Relaxed structures from a DFT study of CH2CCH adsorbed on Cu(111)

They can include metastable forms and reference structures, such as a clean host or a free molecule. Learned potentials proposed many of the starting structures, and made any amorphous part.

A slab (C3Cu64H3), relaxed in rev-vdW-DF2 with the first 32 atoms held:
70
Lattice="10.2041 0 0 -5.102 8.837 0 0 0 22.5" pbc="T T F"
Cu 1.276 0.736 6
Cu 3.826 0.736 6
Cu 6.378 0.736 6
Cu 8.929 0.736 6
Cu 0 2.946 6
Cu 2.551 2.946 6
Cu 5.102 2.946 6
Cu 7.653 2.946 6
Cu -1.276 5.155 6
Cu 1.275 5.155 6
Cu 3.826 5.155 6
Cu 6.378 5.155 6
Cu -2.551 7.364 6
Cu 0 7.364 6
Cu 2.551 7.364 6
Cu 5.102 7.364 6
Cu 0 0 8.083
Cu 2.551 0 8.083
Cu 5.102 0 8.083
Cu 7.653 0 8.083
Cu -1.276 2.209 8.083
Cu 1.275 2.209 8.083
Cu 3.826 2.209 8.083
Cu 6.378 2.209 8.083
Cu -2.551 4.418 8.083
Cu 0 4.418 8.083
Cu 2.551 4.418 8.083
Cu 5.102 4.418 8.083
Cu -3.827 6.628 8.083
Cu -1.276 6.628 8.083
Cu 1.276 6.628 8.083
Cu 3.826 6.628 8.083
Cu -0.022 1.485 10.132
Cu 2.522 1.484 10.129
Cu 5.065 1.494 10.136
Cu 7.623 1.495 10.146
Cu -1.309 3.697 10.146
Cu 6.34 3.704 10.149
Cu -2.588 5.913 10.136
Cu -0.028 5.904 10.147
Cu -3.851 8.119 10.129
Cu 1.25 8.118 10.147
Cu 1.239 3.719 10.169
Cu 3.787 3.724 10.167
Cu 2.516 5.911 10.196
Cu 5.046 5.904 10.167
Cu -1.279 8.102 10.17
Cu 3.777 8.114 10.169
Cu 1.244 0.754 12.209
Cu 3.791 0.754 12.206
Cu 6.327 0.812 12.185
Cu 8.902 0.799 12.198
Cu -0.068 2.937 12.198
Cu 2.498 2.92 12.169
Cu 5.058 2.968 12.204
Cu 7.601 2.976 12.221
Cu -1.366 5.16 12.185
Cu 6.336 5.182 12.205
Cu -2.584 7.386 12.206
Cu 5.097 7.423 12.17
Cu 1.148 5.09 12.273
Cu 3.797 5.172 12.316
Cu -0.015 7.373 12.262
Cu 2.544 7.507 12.272
C 1.275 6.63 13.72
C 2.419 5.962 13.884
C 3.519 5.327 14.418
H 0.721 6.949 14.614
H 3.415 4.311 14.805
H 4.344 5.926 14.812

A slab (C3Cu64H3), relaxed in rev-vdW-DF2 with the first 32 atoms held:
70
Lattice="10.2041 0 0 -5.102 8.837 0 0 0 22.5" pbc="T T F"
Cu 1.276 0.736 6
Cu 3.826 0.736 6
Cu 6.378 0.736 6
Cu 8.929 0.736 6
Cu 0 2.946 6
Cu 2.551 2.946 6
Cu 5.102 2.946 6
Cu 7.653 2.946 6
Cu -1.276 5.155 6
Cu 1.275 5.155 6
Cu 3.826 5.155 6
Cu 6.378 5.155 6
Cu -2.551 7.364 6
Cu 0 7.364 6
Cu 2.551 7.364 6
Cu 5.102 7.364 6
Cu 0 0 8.083
Cu 2.551 0 8.083
Cu 5.102 0 8.083
Cu 7.653 0 8.083
Cu -1.276 2.209 8.083
Cu 1.275 2.209 8.083
Cu 3.826 2.209 8.083
Cu 6.378 2.209 8.083
Cu -2.551 4.418 8.083
Cu 0 4.418 8.083
Cu 2.551 4.418 8.083
Cu 5.102 4.418 8.083
Cu -3.827 6.628 8.083
Cu -1.276 6.628 8.083
Cu 1.276 6.628 8.083
Cu 3.826 6.628 8.083
Cu 5.072 1.493 10.133
Cu 6.335 3.699 10.134
Cu -2.596 5.903 10.129
Cu -0.036 5.911 10.139
Cu 2.52 5.909 10.137
Cu 5.062 5.906 10.132
Cu -1.308 8.111 10.139
Cu 1.245 8.118 10.148
Cu -0.014 1.499 10.157
Cu 2.503 1.496 10.184
Cu 7.644 1.487 10.161
Cu -1.3 3.695 10.158
Cu 1.24 3.685 10.193
Cu 3.765 3.688 10.17
Cu -3.863 8.126 10.16
Cu 3.798 8.138 10.168
Cu 3.827 0.723 12.167
Cu 6.351 0.762 12.205
Cu 5.058 2.962 12.198
Cu 7.557 2.993 12.197
Cu -1.338 5.208 12.195
Cu 1.225 5.228 12.173
Cu 3.776 5.183 12.194
Cu 6.322 5.176 12.206
Cu 5.048 7.338 12.194
Cu -2.576 7.356 12.196
Cu -0.031 7.39 12.22
Cu 2.513 7.402 12.203
Cu 1.251 0.651 12.266
Cu 8.916 0.776 12.271
Cu -0.133 3.04 12.268
Cu 2.523 2.979 12.316
C 0 1.543 13.741
C 1.17 2.144 13.933
C 2.285 2.778 14.422
H -0.574 1.202 14.614
H 3.135 2.183 14.766
H 2.192 3.788 14.83
